Relaxed structures from a DFT study of an adlayer of acac on Ru(0001)

They can include metastable forms and reference structures, such as a clean host or a free molecule. Learned potentials proposed many of the starting structures, and made any amorphous part.

A slab (C30H42O12Ru64), relaxed in rev-vdW-DF2 with the first 32 atoms held:
148
Lattice="10.8425 0 0 -5.4212 9.3898 0 0 0 27.5" pbc="T T F"
Ru 0 1.565 6
Ru 2.711 1.565 6
Ru 5.421 1.565 6
Ru 8.132 1.565 6
Ru -1.355 3.912 6
Ru 1.355 3.912 6
Ru 4.066 3.912 6
Ru 6.777 3.912 6
Ru -2.711 6.26 6
Ru 0 6.26 6
Ru 2.711 6.26 6
Ru 5.421 6.26 6
Ru -4.066 8.607 6
Ru -1.355 8.607 6
Ru 1.355 8.607 6
Ru 4.066 8.607 6
Ru 1.355 0.783 8.138
Ru 4.066 0.783 8.138
Ru 6.777 0.783 8.138
Ru 9.487 0.783 8.138
Ru 0 3.13 8.138
Ru 2.711 3.13 8.138
Ru 5.421 3.13 8.138
Ru 8.132 3.13 8.138
Ru -1.355 5.477 8.138
Ru 1.355 5.477 8.138
Ru 4.066 5.477 8.138
Ru 6.777 5.477 8.138
Ru -2.711 7.825 8.138
Ru 0 7.825 8.138
Ru 2.711 7.825 8.138
Ru 5.421 7.825 8.138
Ru 8.151 1.549 10.26
Ru 0.003 1.583 10.279
Ru 2.719 1.572 10.269
Ru 5.437 1.591 10.269
Ru -1.345 3.92 10.278
Ru 1.357 3.903 10.304
Ru 4.069 3.912 10.297
Ru 6.771 3.913 10.281
Ru 5.411 6.249 10.273
Ru -2.697 6.269 10.28
Ru -0.005 6.254 10.275
Ru 2.722 6.252 10.28
Ru -4.051 8.595 10.258
Ru -1.357 8.599 10.262
Ru 1.369 8.595 10.257
Ru 4.071 8.601 10.268
Ru 9.542 0.729 12.342
Ru 1.373 0.763 12.294
Ru 4.106 0.785 12.279
Ru 6.788 0.772 12.265
Ru 8.131 3.1 12.296
Ru 1.338 5.489 12.329
Ru 6.767 5.495 12.302
Ru -0.003 7.829 12.27
Ru 2.698 7.832 12.324
Ru 5.412 7.807 12.283
Ru 2.711 3.087 12.376
Ru 5.431 3.129 12.377
Ru -0.061 3.171 12.382
Ru -1.348 5.517 12.368
Ru 4.029 5.495 12.368
Ru -2.687 7.859 12.376
H 0.764 1.729 13.751
H 8.216 3.868 14.071
H 5.917 0.376 14.166
H 4.089 0.869 14.196
H 8.067 1.966 14.196
H 7.075 5.679 14.225
H 1.022 4.921 14.301
H 5.814 7.071 14.319
O 2.258 8.31 14.284
O 9.914 0.263 14.403
O 3.848 5.469 14.388
O -1.483 5.584 14.38
C 1.259 1.015 14.51
O 2.722 2.826 14.486
O 5.534 3.122 14.453
O -0.205 3.19 14.517
O -2.463 8.022 14.454
H 1.006 6.743 14.6
C 8.287 2.936 14.712
C 5.066 0.796 14.759
C 6.595 6.484 14.863
C 0.788 5.753 15.027
C 0.148 0.377 15.106
C 2.211 1.861 15.153
C 5.442 2.141 15.297
C -1.201 2.933 15.303
C -3.152 7.375 15.343
H 7.503 3.134 15.437
C -0.637 5.641 15.382
H 4.853 0.017 15.507
C 2.677 8.188 15.502
C 3.701 5.855 15.589
H 6.115 5.897 15.65
H 1.434 5.54 15.874
H 7.628 0.814 16.037
C 3.378 7.135 16.063
H 4.308 3.952 16.278
H 3.36 0.798 16.535
C 2.681 1.654 16.542
H 5.306 8.168 16.452
C 2.148 9.2 16.461
C 5.459 9.25 16.501
C 5.723 2.211 16.665
C -1.15 2.692 16.673
C 3.811 4.831 16.668
H -2.2 5.175 16.705
C -1.161 5.495 16.654
C -3.018 7.455 16.729
H 1.093 8.967 16.666
H 3.207 2.524 16.918
H 9.992 0.292 16.968
O 6.68 4.367 16.958
H 2.799 4.553 17.003
H 0.914 0.048 17.112
H 8.738 2.395 17.11
H 3.47 7.212 17.146
H 5.482 1.31 17.226
H 1.877 1.423 17.235
O -0.984 8.595 17.238
H -3.766 6.876 17.276
C 6.312 3.275 17.434
O 0.949 3.51 17.39
H 1.174 6.821 17.395
H 2.67 9.17 17.426
H 4.354 5.233 17.535
C -0.086 2.862 17.62
C -2.091 8.138 17.589
C -0.589 5.659 17.982
C 0.731 6.336 18.267
H 1.425 5.583 18.668
C 6.482 3.034 18.922
C -0.295 2.283 19.008
O -1.269 5.278 18.953
H 0.562 7.095 19.045
C -2.508 8.255 19.042
H 9.744 1.533 19.054
H -3.581 8.474 19.147
H 6.589 1.969 19.172
H 7.344 3.612 19.283
H 0.647 1.845 19.37
H 5.581 3.405 19.443
H -2.318 7.29 19.542
H -1.912 9.034 19.535
H -0.556 3.117 19.679

A slab (Ru64), relaxed in rev-vdW-DF2 with the first 32 atoms held:
64
Lattice="10.8425 0 0 -5.4212 9.3898 0 0 0 27.5" pbc="T T F"
Ru 0 1.565 6
Ru 2.711 1.565 6
Ru 5.421 1.565 6
Ru 8.132 1.565 6
Ru -1.355 3.912 6
Ru 1.355 3.912 6
Ru 4.066 3.912 6
Ru 6.777 3.912 6
Ru -2.711 6.26 6
Ru 0 6.26 6
Ru 2.711 6.26 6
Ru 5.421 6.26 6
Ru -4.066 8.607 6
Ru -1.355 8.607 6
Ru 1.355 8.607 6
Ru 4.066 8.607 6
Ru 1.355 0.783 8.138
Ru 4.066 0.783 8.138
Ru 6.777 0.783 8.138
Ru 9.487 0.783 8.138
Ru 0 3.13 8.138
Ru 2.711 3.13 8.138
Ru 5.421 3.13 8.138
Ru 8.132 3.13 8.138
Ru -1.355 5.477 8.138
Ru 1.355 5.477 8.138
Ru 4.066 5.477 8.138
Ru 6.777 5.477 8.138
Ru -2.711 7.825 8.138
Ru 0 7.825 8.138
Ru 2.711 7.825 8.138
Ru 5.421 7.825 8.138
Ru 0.007 1.561 10.269
Ru 2.717 1.561 10.269
Ru 5.429 1.561 10.269
Ru 8.139 1.561 10.268
Ru -1.348 3.908 10.268
Ru 1.363 3.909 10.269
Ru 4.072 3.908 10.269
Ru 6.783 3.909 10.269
Ru -2.703 6.256 10.269
Ru 0.008 6.256 10.268
Ru 2.718 6.256 10.268
Ru 5.429 6.257 10.269
Ru -4.059 8.604 10.269
Ru -1.348 8.603 10.269
Ru 1.363 8.603 10.268
Ru 4.073 8.603 10.268
Ru 1.358 0.781 12.333
Ru 4.07 0.78 12.332
Ru 6.779 0.78 12.332
Ru 9.492 0.783 12.332
Ru 0.001 3.127 12.332
Ru 2.713 3.13 12.333
Ru 5.424 3.129 12.333
Ru 8.136 3.127 12.332
Ru -1.351 5.477 12.331
Ru 1.359 5.476 12.332
Ru 4.071 5.475 12.332
Ru 6.778 5.476 12.333
Ru -2.706 7.823 12.332
Ru 0.001 7.824 12.332
Ru 2.715 7.822 12.331
Ru 5.423 7.823 12.333
